Relaxed surfaces of LaY2Al3O9 (Pnma)

Miller indices refer to the conventional cell with roughly a = 5.3 Å, b = 7.5 Å, c = 15.8 Å. A slab's termination, or an adsorbate's site, needn't be the most stable one. Unless it was free, the lattice is the bulk crystal's, which may come from another functional.

A (121) slab (48 Al, 16 La, 144 O and 32 Y atoms), relaxed in r2SCAN with the first 104 atoms held:
240
Lattice="12.9962 0 0 4.3487 16.0849 0 0 0 29.2228" pbc="T T F"
O 7.58 4.402 12.06
O 16.188 12.436 12.104
O 14.396 15.85 12.093
O 5.392 10.818 12.293
O 9.474 2.424 12.398
Y 14.244 6.542 12.355
O 5.418 8.126 12.421
Y 16.418 14.732 12.384
Al 4.299 6.59 12.506
Al 10.797 6.59 12.506
Al 6.473 14.632 12.506
Al 12.971 14.632 12.506
O 3.179 5.053 12.591
O 12.12 10.756 12.614
Y 9.524 14.532 12.628
O 3.206 2.361 12.719
Y 7.35 6.637 12.657
O 5.405 0.743 12.908
O 11.546 13.414 12.919
O 14.014 8.777 12.952
O 7.625 9.555 13.025
O 11.794 1.492 13.131
O 10.065 4.949 13.132
O 5.354 16.026 13.158
O 9.372 7.566 13.344
Y 12.069 3.767 13.375
La 14.131 11.743 13.443
O 5.391 13.321 13.398
Al 2.129 3.736 13.468
Al 8.664 3.726 13.519
Al 10.756 11.773 13.499
La 5.288 3.678 13.56
Al 4.294 11.763 13.55
Y 7.35 11.757 13.648
O 3.218 10.208 13.732
O 12.239 15.921 13.699
O 3.217 7.473 13.823
O 5.45 5.981 13.89
O 7.3 2.453 13.961
O 13.969 14.003 13.996
O 7.625 14.68 14.017
O 11.795 6.617 14.123
O 9.945 10.146 14.053
O 14.028 5.125 14.19
O 1.031 2.39 14.282
O 9.355 12.762 14.314
Y 9.895 0.841 14.366
Al 6.489 0.825 14.514
Al 12.951 0.835 14.463
Al 8.581 8.872 14.495
La 11.957 8.92 14.453
Al 15.116 8.862 14.546
La 3.114 0.855 14.571
Y 5.176 8.831 14.638
O 16.202 15.362 14.615
O 7.873 5.032 14.67
O 7.18 7.65 14.882
O 5.451 11.107 14.882
O 16.24 12.657 14.855
O 9.62 3.043 14.989
O 3.231 3.821 15.061
O 11.84 11.855 15.105
O 10.048 15.269 15.094
O 14.04 10.237 15.295
O 5.125 1.842 15.4
Y 9.895 5.961 15.357
O 14.066 7.545 15.423
Y 12.07 14.151 15.385
Al 6.448 6.009 15.508
Al 12.946 6.009 15.508
Al 8.623 14.051 15.508
Al 15.121 14.051 15.508
O 11.827 4.472 15.592
O 7.771 10.175 15.615
Y 5.176 13.951 15.63
O 11.853 1.78 15.72
Y 3.001 6.056 15.658
O 1.057 0.162 15.91
O 7.198 12.833 15.921
O 9.665 8.196 15.954
O 3.276 8.974 16.026
O 7.446 0.911 16.133
O 5.716 4.367 16.133
O 14.001 15.445 16.16
O 5.023 6.985 16.346
Y 7.72 3.186 16.377
La 9.782 11.162 16.444
O 14.039 12.74 16.4
Al 4.315 3.145 16.52
Al 10.776 3.155 16.469
Al 6.407 11.192 16.501
La 0.94 3.097 16.562
Al 12.942 11.182 16.552
Y 15.998 11.176 16.649
O 11.865 9.627 16.734
O 7.89 15.34 16.701
O 11.864 6.892 16.825
O 14.098 5.4 16.892
O 2.951 1.871 16.962
O 9.62 13.422 16.998
O 16.272 14.099 17.019
O 7.446 6.036 17.125
O 5.597 9.565 17.054
O 9.679 4.544 17.192
O 5.381 10.673 7.764
O 12.059 9.127 7.861
La 7.516 10.15 8.181
O 7.317 7.933 8.308
O 11.979 14.971 8.575
O 5.55 15.592 8.617
O 2.85 8.685 8.671
Al 4.148 9.929 8.696
Al 10.784 9.875 8.788
Y 13.835 10.027 8.79
O 3.682 5.977 8.908
O 9.705 11.242 8.985
O 13.668 12.167 9.082
O 11.742 5.083 9.183
O 7.434 12.989 9.196
O 9.762 8.509 9.277
Y 5.543 7.038 9.402
Al 2.349 7.042 9.54
Y 7.418 15.163 9.493
O 7.399 5.723 9.618
Al 8.43 7.244 9.627
O 3.299 11.224 9.568
Y 13.793 15.253 9.649
Y 11.701 7.164 9.652
Al 4.273 15.217 9.678
Al 10.738 15.169 9.73
O 7.582 3.11 9.764
O 15.901 14.062 9.784
O 5.163 0.311 10.04
O 9.743 1.289 9.99
O 5.23 9.254 10.005
La 9.669 4.017 10.132
O 14.345 5.526 10.068
O 2.871 2.088 10.161
O 13.746 8.113 10.227
O 11.883 10.157 10.155
La 5.483 12.232 10.311
Al 15.018 12.397 10.333
O 9.885 13.723 10.305
Y 3.295 4.269 10.44
Al 8.675 12.283 10.393
Al 12.825 4.506 10.51
Al 6.602 4.348 10.571
O 7.512 10.71 10.567
Y 11.825 12.345 10.599
O 12.325 0.397 10.749
O 9.766 6.455 10.743
O 11.765 3.062 10.983
O 7.592 8.088 10.965
O 5.347 14.473 10.979
O 5.271 3.034 11.107
O 14.252 10.681 11.101
O 11.915 15.289 11.104
O 5.363 5.654 11.18
O 3.134 7.223 11.171
Al 4.233 1.419 11.289
O 13.726 13.388 11.327
Al 10.86 1.42 11.434
Y 1.196 1.522 11.485
La 7.492 1.55 11.451
Al 12.904 9.443 11.539
La 3.253 9.516 11.544
Al 6.453 9.435 11.553
O 7.466 15.952 11.612
O 12.243 5.707 11.733
Y 9.499 9.409 11.672
O 9.786 11.617 11.797
O 7.637 13.241 11.842
O 1.024 3.714 11.893
O 11.508 8.222 11.865
Y 5.541 0.155 17.291
O 9.703 1.84 17.342
O 4.975 12.181 17.292
Al 2.178 0.27 17.469
Al 8.627 0.3 17.477
La 11.835 0.255 17.503
Al 4.254 8.242 17.631
La 7.545 8.303 17.6
Al 10.718 8.273 17.561
O 11.872 14.853 17.613
O 3.502 4.431 17.739
Y 13.814 8.065 17.704
O 11.953 12.101 17.846
O 5.339 2.314 17.892
O 2.894 6.973 17.889
O 14.046 10.446 17.891
O 7.517 11.351 18.074
O 5.696 14.768 18.104
O 11.92 3.324 18.248
O 0.805 1.252 18.283
O 9.626 6.957 18.337
O 9.667 9.629 18.323
Y 5.462 5.44 18.385
Al 8.744 5.384 18.424
Al 1.956 5.442 18.462
Y 13.836 13.463 18.52
Y 7.588 13.571 18.529
Al 4.303 13.422 18.633
Al 10.801 13.421 18.609
O 7.488 3.984 18.76
Y 11.665 5.789 18.819
O 5.53 7.593 18.84
O 3.403 9.609 18.792
O 15.792 12.256 18.928
O 14.143 15.676 18.89
O 3.231 0.422 19.018
O 7.644 1.318 18.988
O 11.923 8.363 18.983
O 1.419 3.816 19.137
O 9.718 14.808 19.202
O 13.702 6.414 19.253
Al 8.693 10.711 19.309
Al 15.082 10.66 19.35
Al 6.269 2.584 19.384
Y 3.311 2.664 19.44
Y 11.959 10.466 19.446
Al 13.257 2.428 19.541
O 9.809 12.042 19.453
La 9.746 2.703 19.6
La 5.541 10.582 19.598
O 9.854 4.871 19.838
O 5.612 12.841 19.775
O 16.555 14.832 19.838
O 12.145 13.61 19.93
O 5.114 3.842 19.984
O 11.766 1.416 20.052
O 7.545 9.847 20.229
Al 8.729 15.869 20.204
Y 5.698 15.745 20.323
Al 15.271 15.957 20.343
O 5.467 1.142 20.507
O 13.794 10.716 20.471
O 1.463 1.772 20.736
La 11.967 15.71 20.675
O 7.55 14.832 20.924
O 9.64 0.213 21.446

A (103) slab (36 Al, 12 La, 108 O and 24 Y atoms), relaxed in r2SCAN:
180
Lattice="7.4745 0 0 0 22.4432 0 0 0 27.2381" pbc="T T F"
O 0.284 1.348 7.984
O 3.454 1.348 7.984
La 1.869 3.2 8.048
O 0.459 9.292 7.986
O 3.278 9.292 7.986
La 1.869 21.996 8.047
O 4.106 20.677 8.084
O 7.106 20.677 8.084
Y 1.869 7.728 8.352
Y 1.869 10.985 8.385
Y 5.606 22.319 8.413
Y 5.606 18.88 8.49
O 1.869 5.451 8.821
O 1.869 13.082 9.339
O 5.606 16.778 9.389
O 0.078 3.632 9.575
O 3.659 3.632 9.575
O 5.606 9.15 9.749
Al 3.841 9.38 9.723
Al 7.37 9.38 9.723
O 0.059 11.272 9.74
O 3.678 11.272 9.74
O 5.606 1.678 9.779
O 3.84 18.575 9.793
O 7.371 18.575 9.793
O 1.869 20.542 9.817
Al 3.752 1.751 9.853
Al 7.46 1.751 9.853
Al 0.054 5.434 9.87
Al 3.684 5.434 9.87
O 0.27 7.255 9.949
O 3.467 7.255 9.949
O 5.606 5.469 9.98
Al 0.071 13.099 10.026
Al 3.666 13.099 10.026
Al 0.029 20.427 9.99
Al 3.708 20.427 9.99
O 1.869 1.785 10.149
O 1.869 9.358 10.148
Al 3.785 16.727 10.082
Al 7.427 16.727 10.082
O 5.606 13.14 10.179
O 1.869 16.737 10.239
O 3.818 22.321 10.165
O 7.393 22.321 10.165
O 0.02 14.921 10.273
O 3.717 14.921 10.273
O 5.606 20.443 10.255
Y 5.606 3.663 11.397
La 5.606 7.471 11.495
O 0.374 5.22 11.637
O 3.364 5.22 11.637
La 5.606 11.162 11.564
Y 5.606 0.095 11.744
O 3.989 2.053 11.749
O 7.223 2.053 11.749
O 3.924 9.426 11.681
O 7.288 9.426 11.681
Y 5.606 14.859 11.739
Y 1.869 7.39 11.758
O 0.448 12.877 11.794
O 3.29 12.877 11.794
Y 1.869 14.805 11.757
La 1.869 18.507 11.82
La 1.869 22.223 11.841
Y 1.869 3.45 11.901
Y 1.869 10.983 11.853
O 4.129 16.982 11.853
O 7.083 16.982 11.853
Y 5.606 18.711 11.902
O 0.215 20.275 11.867
O 3.522 20.275 11.867
O 5.606 5.141 13.189
O 1.869 9.036 13.228
O 5.606 12.823 13.231
O 3.934 7.362 13.301
O 7.278 7.362 13.301
O 1.869 16.525 13.341
O 1.869 1.612 13.357
O 4.059 22.366 13.419
O 7.153 22.366 13.419
Al 0.019 5.494 13.498
Al 3.719 5.494 13.498
Al 0.009 9.261 13.548
Al 3.728 9.261 13.548
O 3.994 14.887 13.483
O 7.218 14.887 13.483
O 5.606 20.182 13.544
Al 0 1.778 13.619
Al 3.737 1.778 13.619
Al 0 13 13.619
Al 3.737 13 13.619
O 1.869 5.818 13.695
Al 3.747 16.739 13.69
Al 7.465 16.739 13.69
Al 3.756 20.506 13.74
Al 7.456 20.506 13.74
O 0.321 3.634 13.819
O 3.416 3.634 13.819
O 0.257 11.113 13.756
O 3.481 11.113 13.756
O 5.606 1.945 13.881
O 5.606 9.475 13.897
O 0.196 18.638 13.937
O 3.541 18.638 13.937
O 1.869 13.177 14.007
O 5.606 16.965 14.01
O 1.869 20.859 14.049
Y 5.606 0.106 15.337
Y 1.869 7.289 15.336
La 5.606 3.777 15.397
O 3.953 5.725 15.371
O 7.259 5.725 15.371
La 5.606 7.493 15.419
O 0.392 9.018 15.385
O 3.346 9.018 15.385
O 4.185 13.123 15.444
O 7.027 13.123 15.444
Y 5.606 15.017 15.385
O 0.252 1.504 15.489
O 3.486 1.504 15.489
Y 1.869 3.462 15.495
Y 1.869 11.141 15.499
Y 5.606 11.195 15.481
Y 5.606 18.61 15.48
O 0.187 16.575 15.557
O 3.551 16.575 15.557
O 4.111 20.78 15.601
O 7.101 20.78 15.601
La 1.869 14.838 15.675
La 1.869 18.529 15.743
Y 1.869 22.337 15.841
O 1.869 5.557 16.983
O 5.606 9.263 16.999
O 3.757 11.079 16.965
O 7.454 11.079 16.965
O 5.606 1.772 17.09
O 0.081 3.68 17.073
O 3.656 3.68 17.073
O 1.869 12.86 17.059
O 5.606 16.642 17.09
Al 3.766 5.573 17.249
Al 7.446 5.573 17.249
Al 0.047 9.273 17.156
Al 3.69 9.273 17.156
Al 3.809 12.901 17.213
Al 7.403 12.901 17.213
O 4.008 18.745 17.289
O 7.204 18.745 17.289
O 1.869 20.531 17.258
Al 0.015 1.806 17.385
Al 3.722 1.806 17.385
O 5.606 5.458 17.421
O 0.103 7.425 17.445
O 3.634 7.425 17.445
Al 3.791 20.566 17.368
Al 7.421 20.566 17.368
O 1.869 1.879 17.459
O 3.796 14.728 17.499
O 7.416 14.728 17.499
Al 0.104 16.62 17.515
Al 3.633 16.62 17.515
O 1.869 16.85 17.489
O 3.816 22.368 17.663
O 7.396 22.368 17.663
O 1.869 9.222 17.849
O 5.606 12.918 17.9
O 5.606 20.549 18.417
Y 1.869 7.12 18.748
Y 1.869 3.681 18.825
Y 5.606 15.015 18.853
Y 5.606 18.272 18.886
La 5.606 0.357 19.191
La 5.606 4.004 19.191
O 0.368 5.323 19.154
O 3.369 5.323 19.154
O 4.021 2.208 19.254
O 7.191 2.208 19.254
O 4.196 16.708 19.252
O 7.016 16.708 19.252
